Relaxed surfaces of SrP3 (C2/m)

Miller indices refer to the conventional cell with roughly a = 11.5 Å, b = 7.4 Å, c = 8.6 Å, beta = 103.9°. A slab's termination, or an adsorbate's site, needn't be the most stable one. Unless it was free, the lattice is the bulk crystal's, which may come from another functional.

A (20-1) slab (24 P and 8 Sr atoms), relaxed in r2SCAN:
32
Lattice="7.4422 0 0 -3.7211 9.1487 0 0 0 24.5011" pbc="T T F"
Sr 0 5.162 8.132
Sr 3.721 0.522 8.153
P 0 1.775 8.536
P 3.721 6.211 8.509
P 1.859 2.914 8.578
P 5.583 2.914 8.578
P -1.942 7.455 8.684
P 1.942 7.455 8.684
P 0 0.812 10.536
P 1.862 4.045 10.532
P 5.58 4.045 10.532
P 3.721 5.224 10.537
P -1.944 8.674 10.508
P 1.944 8.674 10.508
Sr 0 6.523 11.533
Sr 3.721 1.857 11.628
Sr 3.721 7.495 12.873
Sr 0 2.829 12.968
P 1.944 0.678 13.994
P 5.499 0.678 13.994
P 3.721 4.128 13.964
P -1.862 5.306 13.969
P 1.862 5.306 13.969
P 0 8.54 13.965
P 1.942 1.897 15.817
P 5.5 1.897 15.817
P -1.859 6.438 15.923
P 1.859 6.438 15.923
P 3.721 3.141 15.992
P 0 7.577 15.965
Sr 3.721 8.83 16.348
Sr 0 4.19 16.369

A (110) slab (24 P and 8 Sr atoms), relaxed in r2SCAN:
32
Lattice="6.8629 0 0 -1.7287 8.4371 0 0 0 27.2726" pbc="T T F"
P 2.125 8.38 7.833
Sr 6.28 1.648 8.059
P 4.028 3.93 8.358
Sr 1.566 5.833 9.221
P 2.54 2.643 9.342
P 5.783 4.111 9.665
P 3.668 0.747 9.789
P -1.247 7.97 9.976
P 4.144 6.797 11.077
P 0.594 8.06 11.176
P 2.061 3.463 11.326
P 5.334 4.976 11.61
Sr 6.353 1.773 11.907
P 3.841 3.705 12.571
P 3.584 7.567 13.061
Sr 1.091 5.61 13.325
Sr 2.835 1.174 13.947
P -1.386 7.654 14.212
P 0.086 3.079 14.702
Sr 4.437 5.01 15.365
P 5.456 1.807 15.662
P 1.866 3.321 15.946
P 1.604 7.161 16.096
P 4.917 8.424 16.195
P 3.445 7.251 17.296
P 0.259 6.036 17.483
P 5.007 2.673 17.607
P 1.387 4.141 17.93
Sr 2.36 0.951 18.052
P -0.101 2.853 18.914
Sr 4.51 5.136 19.214
P 0.073 6.841 19.44

A (011) slab (48 P and 16 Sr atoms), relaxed in r2SCAN:
64
Lattice="11.3824 0 0 2.0846 11.3431 0 0 0 25.0313" pbc="T T F"
P 6.45 10.574 7.831
P 1.793 6.667 7.991
P 8.192 9.408 7.987
P 4.409 1.276 8.164
P 5.34 6.985 8.152
P 11.378 7.719 8.212
Sr 7.542 2.511 8.279
P 10.536 4.211 8.283
P 11.702 9.821 8.315
P 5.318 4.811 8.44
Sr 3.402 11.083 8.392
P 10.522 2.043 8.45
Sr 2.204 3.64 8.476
Sr 8.353 6.368 8.523
P 3.466 7.896 8.822
P 9.748 10.684 8.902
P 9.989 1.476 10.529
P 4.973 4.3 10.555
Sr 6.194 8.604 10.84
P 1.989 1.807 11.043
Sr 11.445 5.751 10.978
P 3.163 7.412 10.963
P 9.307 10.286 11.046
P 8.35 4.607 11.117
P 3.084 5.227 11.148
P 9.237 8.077 11.15
Sr 4.995 1.213 11.243
P 8.101 2.386 11.219
P 4.041 10.964 11.272
Sr 12.343 9.666 11.37
P 11.473 2.677 11.68
P 6.453 5.463 11.777
P 8.665 7.669 13.255
P 3.644 10.455 13.351
Sr 2.775 3.466 13.661
Sr 8.038 0.576 13.788
P 11.077 2.167 13.76
P 7.017 10.746 13.812
P 5.88 5.055 13.882
P 12.034 7.905 13.883
P 6.768 8.525 13.914
P 5.81 2.846 13.985
P 13.128 11.325 13.988
P 11.955 5.719 14.068
Sr 3.673 7.381 14.053
Sr 8.923 4.528 14.191
P 3.044 0.312 14.502
P 10.144 8.832 14.476
P 5.37 2.447 16.129
P 11.652 5.236 16.21
Sr 6.765 6.764 16.508
Sr 11.716 2.049 16.639
P 9.8 8.321 16.591
Sr 12.913 9.492 16.556
P 4.596 11.088 16.581
P 3.415 3.311 16.717
P 4.582 8.921 16.749
P 3.739 5.413 16.819
Sr 7.575 10.621 16.752
P 8.624 0.513 16.867
P 9.777 6.147 16.88
P 6.926 3.724 17.044
P 1.943 6.465 17.04
P 8.667 2.558 17.2

A (11-1) slab (24 P and 8 Sr atoms), relaxed in r2SCAN:
32
Lattice="6.8629 0 0 1.099 9.8152 0 0 0 25.311" pbc="T T F"
Sr 2.865 6.367 8.098
P 7.452 8.51 8.16
P 4.072 3.517 8.253
P 5.357 8.102 8.311
Sr 6.801 1.606 8.967
P 5.853 4.543 9.03
P 4.085 9.537 9.34
P 2.597 3.24 9.856
P 5.463 6.415 10.028
P 4.487 0.531 10.662
P 2.067 5.172 10.754
Sr 1.038 8.059 11.154
P 3.856 6.229 11.482
P 3.752 2.372 11.572
P 0.561 1.173 12.133
Sr 6.378 4.131 12.196
Sr 4.411 8.958 13.115
P 2.266 2.1 13.178
P 5.938 0.902 13.739
P 6.933 6.86 13.829
Sr 2.889 5.03 14.158
P 5.203 2.743 14.649
P 1.86 7.916 14.557
P 5.327 6.673 15.283
P 0.231 0.034 15.455
P 6.705 3.552 15.971
Sr 2.89 1.667 16.344
P 4.936 8.546 16.281
P 5.433 4.986 17
P 6.718 9.572 17.058
P 3.337 4.579 17.151
Sr 1.062 6.722 17.213
